Relaxed surfaces of Hf5BSi3 (P63/mcm)

Miller indices refer to the conventional cell with roughly a = 7.9 Å, c = 5.5 Å. A slab's termination, or an adsorbate's site, needn't be the most stable one. Unless it was free, the lattice is the bulk crystal's, which may come from another functional.

A (10-10) slab (4 B, 20 Hf and 12 Si atoms), relaxed in r2SCAN:
36
Lattice="5.5218 0 0 0 7.9287 0 0 0 27.3357" pbc="T T F"
Si 4.141 1.655 7.548
Si 1.38 6.274 7.548
Hf 0 3.964 8
Hf 2.761 3.964 8
Hf 1.38 0.958 8.539
Hf 4.141 6.97 8.539
B 0 0 10.211
B 2.761 0 10.211
Si 1.38 3.129 10.245
Si 4.141 4.8 10.245
Hf 4.141 1.937 10.277
Hf 1.38 5.992 10.277
Hf 1.38 0.956 11.905
Hf 4.141 6.973 11.905
Hf 0 3.964 12.514
Hf 2.761 3.964 12.514
Si 4.141 1.582 12.981
Si 1.38 6.347 12.981
Si 1.38 2.382 14.355
Si 4.141 5.547 14.355
Hf 0 0 14.822
Hf 2.761 0 14.822
Hf 4.141 3.008 15.431
Hf 1.38 4.92 15.431
Si 4.141 0.836 17.091
Hf 1.38 2.028 17.059
B 0 3.964 17.124
B 2.761 3.964 17.124
Hf 4.141 5.901 17.059
Si 1.38 7.093 17.091
Hf 4.141 3.006 18.796
Hf 1.38 4.923 18.796
Hf 0 0 19.336
Hf 2.761 0 19.336
Si 1.38 2.309 19.787
Si 4.141 5.619 19.787

A (0001) slab (8 B, 40 Hf and 24 Si atoms), relaxed in r2SCAN:
72
Lattice="7.9287 0 0 0 13.733 0 0 0 26.0436" pbc="T T F"
Hf 3.789 2.304 7.545
Hf 0.038 4.473 7.532
B 3.969 6.872 8.188
Si 6.305 2.69 8.632
Si 3.138 0.052 8.813
Si 7.109 6.766 8.761
Si 2.341 4.101 8.851
Si 6.405 11.109 8.874
Hf 4.948 8.637 9.04
Hf 5.981 0.02 9.101
Hf 0.959 1.728 9.092
Hf 4.937 5.084 9.055
Hf 1.954 6.869 9.053
Si 2.348 9.648 9.052
Hf 0.956 12.1 9.057
Hf 7.883 9.12 10.024
Hf 3.986 11.491 10.052
B 3.973 6.88 10.178
B 0.003 0.026 10.285
Hf 3.971 2.31 10.27
Hf 7.91 4.534 10.266
Si 1.598 10.959 11.534
Si 0.793 6.855 11.639
Hf 5.905 6.875 11.646
Si 5.547 9.619 11.606
Si 4.778 0.001 11.651
Hf 6.941 1.688 11.729
Si 1.577 2.714 11.674
Si 5.535 4.139 11.699
Hf 2.985 5.191 11.675
Hf 2.996 8.544 11.67
Hf 6.972 12.034 11.69
Hf 1.966 13.711 11.692
B 3.962 6.864 13.022
Hf 0.001 9.161 12.967
Hf 3.952 11.437 12.986
B 0.002 13.731 13.022
Hf 3.963 2.294 13.077
Hf 0.012 4.57 13.057
Hf 4.952 8.555 14.315
Si 6.358 11.006 14.345
Hf 5.988 0.009 14.398
Hf 0.968 1.678 14.374
Si 6.346 2.753 14.437
Hf 4.921 5.167 14.354
Hf 1.998 6.844 14.352
Si 7.115 6.867 14.392
Si 2.387 9.58 14.37
Hf 0.979 12.058 14.369
Si 3.172 13.721 14.405
Si 2.367 4.092 14.509
B 3.961 6.892 15.759
Hf 7.922 9.177 15.774
Hf 3.983 11.4 15.778
B 7.92 0.014 15.866
Hf 4.01 2.253 16.019
Hf 7.907 4.624 15.992
Hf 5.912 6.886 16.943
Hf 2.01 0.003 16.99
Hf 6.945 1.771 17.004
Si 1.616 2.782 16.992
Hf 3.008 5.233 16.987
Hf 3.005 8.595 16.952
Hf 6.956 11.951 16.988
Si 5.488 4.242 17.169
Si 0.826 6.918 17.231
Si 1.623 10.967 17.193
Si 4.784 13.633 17.283
Si 5.588 9.556 17.412
B 7.924 0.006 17.855
Hf 0.175 9.17 18.499
Hf 3.926 11.34 18.511

A (11-20) slab (6 B, 30 Hf and 18 Si atoms), relaxed in r2SCAN:
54
Lattice="5.5218 0 0 0 13.733 0 0 0 26.8066" pbc="T T F"
Hf 4.141 0 7.685
Si 4.141 2.696 7.889
Si 4.141 11.037 7.889
Hf 1.38 1.754 8.507
Hf 1.38 11.979 8.507
Si 4.141 6.866 8.776
B 0.086 0 9.41
B 2.675 0 9.41
Hf 2.802 4.548 9.414
Hf 5.48 4.548 9.414
Hf 2.802 9.185 9.414
Hf 5.48 9.185 9.414
Si 1.38 6.866 10.138
Hf 4.141 1.636 10.463
Hf 4.141 12.097 10.463
Si 1.38 2.737 11.007
Si 1.38 10.996 11.007
Hf 1.38 0 11.399
Hf 4.141 6.866 11.501
Si 4.141 4.148 11.82
Si 4.141 9.585 11.82
Hf 1.38 5.194 12.401
Hf 1.38 8.539 12.401
Si 4.141 0 12.604
Hf 0 2.311 13.403
Hf 2.761 2.311 13.403
B 0 6.866 13.403
B 2.761 6.866 13.403
Hf 0 11.422 13.403
Hf 2.761 11.422 13.403
Si 1.38 0 14.203
Hf 4.141 5.194 14.405
Hf 4.141 8.539 14.405
Si 1.38 4.148 14.986
Si 1.38 9.585 14.986
Hf 1.38 6.866 15.305
Hf 4.141 0 15.407
Si 4.141 2.737 15.799
Si 4.141 10.996 15.799
Hf 1.38 1.636 16.343
Hf 1.38 12.097 16.343
Si 4.141 6.866 16.668
B 2.847 0 17.397
B 5.436 0 17.397
Hf 0.041 4.548 17.393
Hf 2.72 4.548 17.393
Hf 0.041 9.185 17.393
Hf 2.72 9.185 17.393
Si 1.38 6.866 18.03
Hf 4.141 1.754 18.299
Hf 4.141 11.979 18.299
Si 1.38 2.696 18.918
Si 1.38 11.037 18.918
Hf 1.38 0 19.121

A (11-22) slab (10 B, 50 Hf and 30 Si atoms), relaxed in r2SCAN:
90
Lattice="9.6621 0 0 0 13.733 0 0 0 25.406" pbc="T T F"
Si 0.418 0 7.729
Hf 5.039 1.622 7.84
Hf 5.039 12.111 7.84
Si 9.168 4.163 7.969
Si 9.168 9.57 7.969
B 6.609 0 8.087
Hf 1.532 2.383 8.069
Hf 6.494 4.57 8.054
Hf 6.494 9.163 8.054
Hf 1.532 11.35 8.069
Hf 4.125 6.866 8.277
Hf 9.191 6.866 8.349
Si 3.856 4.055 8.375
Si 3.856 9.678 8.375
Si 2.966 0 8.625
B 1.876 6.866 8.685
Hf 8.146 1.677 8.85
Hf 8.146 12.056 8.85
Si 6.609 6.866 9.553
Hf 1.688 5.018 9.89
Hf 1.688 8.715 9.89
Si 5.987 2.745 10.182
Si 5.987 10.988 10.182
B 3.108 6.866 10.252
Hf 3.234 2.236 10.389
Hf 3.234 11.497 10.389
Hf 0.864 0 10.511
Hf 5.774 0 10.472
B 8.153 0 10.526
Hf 8.037 4.623 10.456
Hf 8.037 9.11 10.456
Si 0.472 2.702 10.663
Si 0.472 11.031 10.663
Hf 4.834 5.22 10.991
Hf 4.834 8.513 10.991
Si 9.545 6.866 11.133
Si 3.386 0 12.035
Hf 8.067 1.702 12.16
Hf 8.067 12.031 12.16
Si 2.767 4.136 12.46
Si 2.767 9.597 12.46
Hf 2.463 6.866 12.615
B 0 0 12.703
Hf 4.831 2.291 12.703
Hf 0 4.584 12.703
B 4.831 6.866 12.703
Hf 0 9.149 12.703
Hf 4.831 11.442 12.703
Hf 7.199 6.866 12.791
Si 6.895 4.136 12.946
Si 6.895 9.597 12.946
Hf 1.595 1.702 13.246
Hf 1.595 12.031 13.246
Si 6.276 0 13.371
Si 0.117 6.866 14.273
Hf 4.828 5.22 14.415
Hf 4.828 8.513 14.415
Si 9.191 2.702 14.743
Si 9.191 11.031 14.743
B 1.509 0 14.88
Hf 3.888 0 14.934
Hf 8.798 0 14.895
Hf 6.428 2.236 15.017
Hf 1.625 4.623 14.95
Hf 1.625 9.11 14.95
Hf 6.428 11.497 15.017
Si 3.675 2.745 15.224
B 6.554 6.866 15.154
Si 3.675 10.988 15.224
Hf 7.974 5.018 15.516
Hf 7.974 8.715 15.516
Si 3.053 6.866 15.853
Hf 1.516 1.677 16.556
Hf 1.516 12.056 16.556
B 7.786 6.866 16.721
Si 6.696 0 16.781
Si 5.806 4.055 17.031
Si 5.806 9.678 17.031
Hf 0.471 6.866 17.057
Hf 5.537 6.866 17.129
B 3.053 0 17.319
Hf 8.13 2.383 17.337
Hf 8.13 11.35 17.337
Si 0.494 4.163 17.437
Hf 3.168 4.57 17.352
Hf 3.168 9.163 17.352
Si 0.494 9.57 17.437
Hf 4.623 1.622 17.566
Hf 4.623 12.111 17.566
Si 9.244 0 17.677

A (10-12) slab (8 B, 40 Hf and 24 Si atoms), relaxed in r2SCAN:
72
Lattice="7.9287 0 0 0 14.8015 0 0 0 25.2464" pbc="T T F"
Si 6.331 2.209 7.983
Si 5.511 9.44 8.007
B 7.869 13.999 8.156
Hf 0.928 1.146 8.29
Hf 0.18 4.147 8.267
Hf 3.858 11.491 8.282
Hf 3.063 8.444 8.426
Si 0.872 6.809 8.691
Si 3.101 14.208 8.691
Hf 5.871 14.385 8.942
Hf 5.954 6.946 9.041
Hf 3.891 1.986 9.054
Hf 0.046 9.364 9.099
Si 5.582 4.223 9.458
Hf 3.033 5.354 9.625
Hf 0.984 12.687 9.6
Si 6.293 11.626 9.67
B 7.917 14.768 9.992
B 3.985 7.377 10.149
Si 1.599 3.045 10.27
Si 2.383 10.39 10.255
Hf 6.967 2.095 10.748
Hf 4.936 9.493 10.833
Hf 7.89 5.258 10.873
Hf 3.981 12.644 10.872
Hf 1.946 0.52 11.328
Si 4.755 0.527 11.356
Hf 2.003 7.931 11.415
Si 7.127 7.914 11.399
Hf 4.012 3.194 11.691
Hf 7.913 10.571 11.732
Hf 6.948 13.767 11.963
Hf 4.966 6.369 12.076
Si 2.402 5.376 12.348
Si 1.574 12.785 12.375
B 7.927 1.037 12.596
B 3.963 8.424 12.65
Si 6.366 4.085 12.898
Si 5.539 11.477 12.871
Hf 1.002 3.091 13.171
Hf 2.984 10.495 13.284
Hf 3.948 13.692 13.515
Hf 0.047 6.267 13.556
Si 3.163 1.547 13.847
Hf 5.967 1.53 13.832
Si 0.791 8.933 13.89
Hf 5.91 8.941 13.918
Hf 3.925 4.203 14.373
Hf 0.016 11.618 14.374
Hf 0.971 14.769 14.413
Hf 3.003 7.365 14.498
Si 5.563 6.416 14.976
Si 6.348 13.872 14.991
B 0.021 2.084 15.097
B 3.953 9.494 15.255
Hf 6.997 4.107 15.621
Hf 4.949 11.575 15.646
Si 2.329 12.637 15.577
Si 1.617 5.238 15.789
Hf 4.01 0.097 16.147
Hf 1.99 2.515 16.206
Hf 7.855 7.475 16.192
Hf 1.907 9.877 16.305
Si 4.836 2.651 16.555
Si 7.066 10.054 16.555
Hf 7.028 1.016 16.82
Hf 4.144 5.314 16.979
Hf 4.892 8.315 16.957
Hf 7.823 12.771 16.965
B 3.905 10.263 17.091
Si 1.547 0.021 17.24
Si 2.366 7.252 17.264

A (21-30) slab (8 B, 40 Hf and 24 Si atoms), relaxed in r2SCAN:
72
Lattice="5.5218 0 0 0 20.9775 0 0 0 26.9202" pbc="T T F"
Si 4.141 2.415 7.547
Hf 4.141 20.684 7.84
Hf 1.38 1.568 8.348
Si 4.141 18.059 8.537
Hf 2.764 4.46 8.775
Hf 5.519 4.46 8.775
Hf 1.38 19.099 8.977
Si 1.38 6.79 9.086
B 0.082 0.011 9.537
B 2.679 0.011 9.537
Hf 4.141 7.128 10.236
Si 4.141 9.875 10.186
Si 4.141 14.113 10.208
Hf 4.141 1.828 10.272
Hf 2.802 16.505 10.369
Hf 5.481 16.505 10.369
Si 1.38 2.957 10.636
Hf 1.38 8.941 10.867
Hf 4.141 19.569 10.87
Si 4.141 4.546 11.171
Hf 2.803 11.965 11.281
Hf 5.48 11.965 11.281
Hf 1.38 0.366 11.496
Si 1.38 14.379 11.535
Hf 1.38 5.65 11.585
Si 1.38 18.581 11.609
B 2.789 7.5 12.141
B 5.494 7.5 12.141
Si 4.141 0.6 12.675
Si 4.141 17.354 12.652
Hf 4.141 9.298 12.897
Hf 4.141 14.622 12.912
Hf 0 3.019 13.04
Hf 2.761 3.019 13.04
Si 1.38 10.467 13.176
Hf 1.38 16.422 13.447
Hf 4.141 6.053 13.473
Si 4.141 12.009 13.744
Hf 0 19.456 13.88
Hf 2.761 19.456 13.88
Hf 1.38 7.854 14.008
Hf 1.38 13.178 14.024
Si 1.38 0.899 14.245
Si 1.38 5.122 14.268
B 0.028 14.976 14.779
B 2.733 14.976 14.779
Si 4.141 3.895 15.311
Hf 4.141 16.826 15.336
Hf 4.141 1.132 15.425
Si 4.141 8.097 15.385
Hf 0.042 10.511 15.639
Hf 2.719 10.511 15.639
Si 1.38 17.93 15.749
Hf 1.38 2.907 16.05
Hf 4.141 13.535 16.053
Si 4.141 19.519 16.285
Hf 0.041 5.971 16.551
Hf 2.72 5.971 16.551
Hf 1.38 20.648 16.648
Si 1.38 8.363 16.712
Si 1.38 12.601 16.734
Hf 1.38 15.348 16.684
B 2.843 1.487 17.383
B 5.44 1.487 17.383
Si 4.141 15.685 17.834
Hf 4.141 3.377 17.943
Hf 0.003 18.016 18.145
Hf 2.758 18.016 18.145
Si 1.38 4.417 18.383
Hf 4.141 20.908 18.572
Hf 1.38 1.792 19.081
Si 1.38 20.06 19.373
